Relaxed structures from a DFT study of the gas-phase oxidative addition Ni(CO)3 + CH3OH → NiH(CH3O)(CO)3

They can include metastable forms and fragments. Learned potentials proposed many of the starting structures.

A free molecule (4 C, 4 H, 1 Ni and 4 O atoms, singlet), relaxed in ωB97X-D3(BJ):
13
pbc="F F F"
Ni -0.867 -0.158 -0.152
C 1.835 0.457 0.27
H 2.625 1.224 0.155
H 2.195 -0.456 -0.255
H 1.792 0.201 1.352
O 0.637 0.959 -0.236
C -1.927 1.176 -0.96
O -2.535 1.995 -1.444
C -0.894 -0.291 1.706
O -0.905 -0.344 2.835
C -0.162 -1.495 -1.239
O 0.276 -2.286 -1.918
H -2.071 -0.982 -0.114

The reactants' complex (4 C, 4 H, 1 Ni and 4 O atoms, singlet), relaxed in ωB97X-D3(BJ):
13
pbc="F F F"
Ni 0.893 0.343 -0.495
C 1.707 -0.363 -1.949
O 2.274 -0.747 -2.862
C 1.918 0.31 1
O 2.608 0.338 1.908
C 0.047 1.913 -0.786
O -0.411 2.941 -0.981
C -1.602 -0.689 1.037
H -0.973 -0.594 1.932
H -2.072 0.288 0.832
H -2.381 -1.446 1.224
O -0.742 -1.091 -0.03
H -1.267 -1.202 -0.83
